Relaxed crystal structures

Ni2As (P4/nmm), relaxed in r2SCAN:
{"group": "P4/nmm", "origin": 2, "cell": {"a": 3.576, "c": 5.802}, "sites": [["Ni", "2a", 0.75, 0.25, 0], ["Ni", "2c", 0.25, 0.25, 0.3351], ["As", "2c", 0.25, 0.25, 0.7297]]}

CoNi3As4 (P63/mmc), relaxed in r2SCAN:
{"group": "P6_3/mmc", "cell": {"a": 7.164, "c": 5.018}, "sites": [["Co", "2a", 0, 0, 0], ["Ni", "6g", 0.5, 0, 0], ["As", "6h", 0.1641, 0.3282, 0.25], ["As", "2d", "2/3", "1/3", 0.25]]}

NiRuAs (P4/nmm), relaxed in r2SCAN:
{"group": "P4/nmm", "origin": 2, "cell": {"a": 3.6, "c": 6.06}, "sites": [["Ni", "2a", 0.75, 0.25, 0], ["Ru", "2c", 0.25, 0.25, 0.3567], ["As", "2c", 0.25, 0.25, 0.7471]]}

Ni4AlAs2 (P42/mnm), relaxed in r2SCAN:
{"group": "P4_2/mnm", "cell": {"a": 7.087, "c": 3.696}, "sites": [["Al", "2b", 0, 0, 0.5], ["Ni", "8i", 0.0733, 0.331, 0], ["As", "4g", 0.237, 0.763, 0]]}
